Relaxed point defects in BiISe2Sr4 (I4/mmm)

Each is one defect in a periodic cell, named by the atoms that it adds and removes. Nearby atoms may have rearranged, and its site needn't be the most stable one. Unless it was free, the lattice is the bulk crystal's, which may come from another functional.

Na in place of one Sr atom (Bi6I6NaSe12Sr23, charge +1), relaxed in r2SCAN:
48
Lattice="3.2723 -9.8168 -6.6072 3.2723 9.8168 -6.6072 9.8168 -3.2723 6.6072" pbc="T T T"
Se 6.541 -3.39 -9.929
Se 9.844 -0.08 -9.878
Sr 6.544 -0.368 -9.826
I 6.5 -6.539 -6.672
Bi 3.39 3.307 -6.711
Bi 9.759 3.283 -6.651
Bi 9.75 -3.257 -6.553
Sr 12.99 -3.224 -6.551
Sr 9.86 -0.002 -6.595
I 6.533 6.561 -6.594
Sr 9.785 -6.537 -6.54
Sr 6.482 -3.313 -6.47
I 6.557 0.022 -6.524
Sr 3.28 6.553 -6.543
Bi 3.254 -9.525 -6.411
Sr 6.571 3.276 -6.131
Se 3.277 -7.463 -4.478
Sr 9.848 -9.836 -3.398
Sr 9.767 -3.305 -3.368
Sr 3.238 -2.907 -3.408
Sr 3.222 3.286 -3.439
Sr 9.919 3.313 -3.395
Sr 6.542 -6.672 -3.275
Se 9.759 -6.566 -3.276
Se 6.468 -3.287 -3.258
Se 13.04 -3.344 -3.281
Sr 13.09 -0.176 -3.305
Se 9.872 0.006 -3.315
Sr 13.025 -6.573 -3.159
Se 3.246 0.125 -3.25
Se 9.856 6.546 -3.234
Sr 6.584 0.004 -3.137
Se 6.604 3.273 -3.144
Sr 6.598 6.532 -3.123
Na 13.109 -9.561 -0.526
Sr 13.084 -3.26 -0.054
Sr 9.866 0.029 -0.071
I 9.881 -9.784 -0.045
Sr 9.81 -6.533 -0.014
Bi 13.059 -6.523 0.044
Sr 6.541 -3.263 -0.015
I 9.812 -3.25 0.049
Bi 6.582 -0.001 0.026
I 9.834 3.321 0.018
Sr 3.345 0.054 0.118
Se 9.833 0.041 3.118
Sr 9.799 -3.076 3.446
Se 9.861 -6.343 3.465

Na in place of one Sr atom (Bi16I16NaSe32Sr63, charge -1), relaxed in r2SCAN:
128
Lattice="13.089 13.089 0 -13.089 13.089 0 0 13.089 13.2144" pbc="T T T"
I -3.176 3.271 0.001
I 3.175 3.272 0.004
Bi -6.537 6.547 -0.001
Sr -3.247 6.516 -0.001
Bi 6.538 6.547 -0.001
Sr -6.545 9.817 0
Sr 0 9.753 0.001
Sr 6.545 9.817 0
Bi -6.552 13.087 0
Sr -3.276 13.084 0.001
Bi -0.001 13.064 0.002
Sr 3.275 13.085 0.002
Bi 6.55 13.087 -0.001
Sr 9.84 13.116 -0.001
Sr -6.62 16.362 0.003
I -3.305 16.36 0.004
Sr -0.001 16.36 0.009
I 3.301 16.362 0.007
Sr 6.618 16.361 0.004
Sr -3.275 19.637 0.001
Sr 3.276 19.638 0.002
Bi 0 19.655 0.002
Sr 0.001 22.966 0.002
Sr 0.002 6.462 3.18
Sr -6.556 13.098 3.189
Sr 0.001 13.07 3.185
Sr 6.557 13.099 3.188
Sr -6.555 19.626 3.188
Sr 6.558 19.625 3.188
Sr 0.002 19.653 3.184
Sr 0.002 26.261 3.18
Se -6.544 9.817 3.304
Se 0.001 9.801 3.306
Se 6.545 9.818 3.304
Se -3.273 13.085 3.3
Se 3.275 13.086 3.301
Se -6.561 16.362 3.303
Se -0.001 16.361 3.286
Se 6.559 16.362 3.303
Se -9.811 19.635 3.316
Se -3.272 19.638 3.3
Se 3.277 19.637 3.301
Se 9.816 19.634 3.314
Se 0.001 22.92 3.307
Se -3.274 26.179 3.314
Se 3.277 26.178 3.315
Sr -3.263 9.804 3.418
Sr 3.266 9.805 3.418
Sr -9.896 16.362 3.426
Sr -3.294 16.361 3.411
Sr 3.294 16.362 3.411
Sr 9.9 16.362 3.424
Sr -3.263 22.919 3.418
Sr 3.265 22.919 3.417
Se 0.001 29.45 3.549
Bi -3.274 9.817 6.606
Sr 0 9.815 6.6
Bi 3.274 9.817 6.606
I -6.545 13.088 6.607
Sr -3.273 13.092 6.606
I -0.001 13.085 6.591
Sr 3.271 13.092 6.606
I 6.544 13.088 6.607
Sr -6.543 16.362 6.605
Bi -3.281 16.362 6.595
Sr 0 16.362 6.564
Bi 3.281 16.362 6.595
Sr 6.543 16.362 6.604
Bi 9.8 16.363 6.628
Sr -9.818 19.629 6.606
I -6.545 19.636 6.606
Sr -3.272 19.632 6.605
I 0 19.639 6.591
Sr 3.272 19.632 6.606
I 6.545 19.635 6.607
Sr 9.82 19.63 6.605
Sr -6.544 22.907 6.605
Bi -3.274 22.908 6.606
Sr 0.001 22.908 6.6
Bi 3.274 22.907 6.606
Sr 6.545 22.906 6.605
Sr -3.27 26.184 6.606
I 0 26.171 6.624
Sr 3.271 26.184 6.606
Bi 3.288 29.451 6.63
I 0.001 32.73 6.624
Sr -0.001 29.451 6.672
Se -0.001 16.361 9.729
Sr -3.231 16.362 9.792
Sr 3.228 16.362 9.793
Sr -9.822 22.915 9.793
Sr -3.269 22.898 9.793
Sr 3.268 22.898 9.793
Sr 9.82 22.915 9.793
Sr -3.296 29.45 9.811
Sr 3.294 29.451 9.812
Se -0.001 9.823 9.901
Se -3.279 13.087 9.894
Se 3.274 13.089 9.896
Se -6.53 16.362 9.915
Se 6.53 16.362 9.913
Se -9.815 19.639 9.917
Se -3.278 19.635 9.895
Se 3.275 19.635 9.896
Se 9.812 19.638 9.916
Se -6.545 22.906 9.908
Se 0 22.9 9.901
Se 6.544 22.906 9.908
Se -3.278 26.174 9.916
Se 3.272 26.174 9.917
Se 0 29.451 9.945
Sr -0.002 13.12 10.022
Sr -6.536 19.629 10.025
Sr -0.002 19.601 10.023
Sr 6.535 19.629 10.026
Sr -6.555 26.185 10.026
Sr -0.002 26.163 10.034
Sr 6.552 26.184 10.025
Sr -0.001 32.738 10.033
Na -0.001 16.352 12.797
Bi -0.001 13.167 13.207
Bi 0.001 19.549 13.207
Sr 3.249 19.606 13.212
I -9.815 22.913 13.21
I -3.274 22.897 13.212
I 3.273 22.898 13.21
I 9.816 22.913 13.212
Sr -9.841 26.206 13.213
